Relaxed structures: Fddd TiGe2(111) on Pnma CaH2(011)

2 cells of TiGe2(111) on 1 of CaH2(011), with [01-1] along [100]; the film is strained by −3.1% and −4.4% in the plane and +2.7% along its normal. The learned potential PET-MAD placed the film on the substrate, for up to three pairs of terminations. DFT then relaxed up to 6 Å on each side of the interface, with the rest of the substrate held and the rest of the film rigid, and the same atoms of each slab alone.

The interface (24 Ca, 24 Ge, 48 H and 12 Ti atoms), relaxed in r2SCAN+rVV10:
108
Lattice="5.8846 0 0 0 7.6349 0 0 0 43.2" pbc="T T F"
H 5.413 2.23 6.603
H 3.401 6.04 6.606
H 2.017 0.599 7.084
H 0.926 4.416 7.082
Ca 4.273 0.44 7.335
Ca 4.554 4.259 7.335
Ca 1.358 2.46 8.098
Ca 1.585 6.278 8.098
H 3.586 2.398 8.227
H 5.243 6.22 8.226
H 0.002 0.917 9.147
H 2.94 4.734 9.14
H 3.139 0.016 9.501
H 5.687 3.834 9.494
H 2.047 2.345 10.268
H 0.897 6.162 10.268
Ca 4.296 2.132 10.399
Ca 4.53 5.95 10.4
Ca 1.392 0.461 11.253
Ca 1.551 4.279 11.253
H 5.027 0.241 11.422
H 3.801 4.057 11.421
H 0.158 2.591 12.166
H 2.784 6.408 12.166
H 3.101 1.701 12.632
H 5.726 5.518 12.632
H 0.845 0.217 13.409
H 2.097 4.034 13.409
Ca 4.352 3.793 13.536
Ca 4.475 7.61 13.536
Ca 1.41 2.143 14.4
Ca 1.533 5.96 14.4
H 5.04 1.901 14.526
H 3.787 5.719 14.526
H 2.784 0.417 15.304
H 0.158 4.235 15.304
H 3.101 3.345 15.77
H 5.726 7.162 15.77
H 0.845 1.861 16.548
H 2.097 5.678 16.548
Ca 4.475 1.619 16.674
Ca 4.352 5.437 16.674
Ca 1.41 3.787 17.538
Ca 1.533 7.604 17.538
H 5.04 3.545 17.665
H 3.787 7.363 17.665
H 2.784 2.061 18.442
H 0.158 5.879 18.442
H 5.726 1.171 18.908
H 3.101 4.989 18.908
H 0.849 3.525 19.679
H 2.092 7.321 19.694
Ca 4.482 3.295 19.797
Ca 4.349 7.103 19.797
Ca 1.548 1.629 20.645
Ca 1.393 5.437 20.693
H 3.812 1.402 20.773
H 5.036 5.219 20.787
H 2.791 3.756 21.556
H 0.149 7.515 21.613
H 5.752 2.866 22.007
H 3.136 6.69 22.064
H 2.143 1.343 22.738
Ca 4.434 1.187 22.901
Ca 4.429 5.001 22.908
H 0.805 5.166 22.901
H 3.768 3.12 23.786
Ca 1.552 3.186 23.791
Ca 1.501 7.106 23.838
H 5.136 6.843 23.982
H 0.406 1.395 24.579
H 2.707 5.401 24.686
Ge 4.425 3.477 25.456
Ge 3.223 1.061 25.605
Ge 4.899 6.979 25.627
Ti 0.051 1.601 26.489
Ge 1.036 4.028 26.507
Ti 3.075 5.43 26.577
Ti 3.001 2.569 27.64
Ti 0.168 6.256 27.74
Ge 2.115 0.172 27.753
Ge 4.979 4.027 28.05
Ge 4.896 0.942 28.758
Ge 2.023 4.746 28.957
Ge 1.066 2.39 29.301
Ge 3.997 6.305 29.284
Ge 1.009 7.084 30.222
Ge 3.97 3.216 30.279
Ti 3.013 0.918 30.602
Ti 0.057 4.751 30.625
Ti 5.88 1.742 31.56
Ti 2.938 5.56 31.56
Ge 1.993 3.245 31.906
Ge 4.935 7.063 31.906
Ge 1.909 0.239 32.891
Ge 4.851 4.057 32.891
Ge 3.981 1.707 33.319
Ge 1.038 5.525 33.319
Ge 0.912 2.497 34.132
Ge 3.855 6.315 34.132
Ti 5.877 0.17 34.65
Ti 2.934 3.987 34.65
Ti 2.834 0.906 35.466
Ti 5.777 4.723 35.466
Ge 4.699 2.457 36.004
Ge 1.757 6.275 36.004
Ge 1.28 2.631 36.633
Ge 4.223 6.448 36.633

The strained slab of Fddd TiGe2(111) alone (24 Ge and 12 Ti atoms), relaxed in r2SCAN+rVV10:
36
Lattice="5.8846 0 0 0 7.6349 0 0 0 25.6" pbc="T T F"
Ge 1.753 0.104 7.222
Ge 4.695 3.921 7.222
Ge 4.213 0.247 7.846
Ge 1.271 4.064 7.846
Ti 0.187 1.789 8.409
Ti 3.13 5.607 8.409
Ti 3.032 2.512 9.234
Ti 0.09 6.329 9.234
Ge 2.117 0.196 9.712
Ge 5.06 4.013 9.712
Ge 4.939 0.953 10.549
Ge 1.996 4.771 10.549
Ge 1.105 2.455 10.993
Ge 4.048 6.272 10.993
Ge 3.982 3.249 11.961
Ge 1.039 7.067 11.961
Ti 3.041 0.935 12.326
Ti 0.099 4.752 12.326
Ti 0.028 1.764 13.271
Ti 2.97 5.581 13.271
Ge 2.025 3.267 13.617
Ge 4.967 7.085 13.617
Ge 1.941 0.261 14.602
Ge 4.883 4.079 14.602
Ge 4.013 1.729 15.03
Ge 1.071 5.547 15.03
Ge 0.945 2.519 15.843
Ge 3.887 6.337 15.843
Ti 0.024 0.191 16.361
Ti 2.966 4.009 16.361
Ti 2.866 0.928 17.176
Ti 5.809 4.745 17.176
Ge 4.732 2.479 17.715
Ge 1.79 6.297 17.715
Ge 1.313 2.653 18.344
Ge 4.255 6.47 18.344
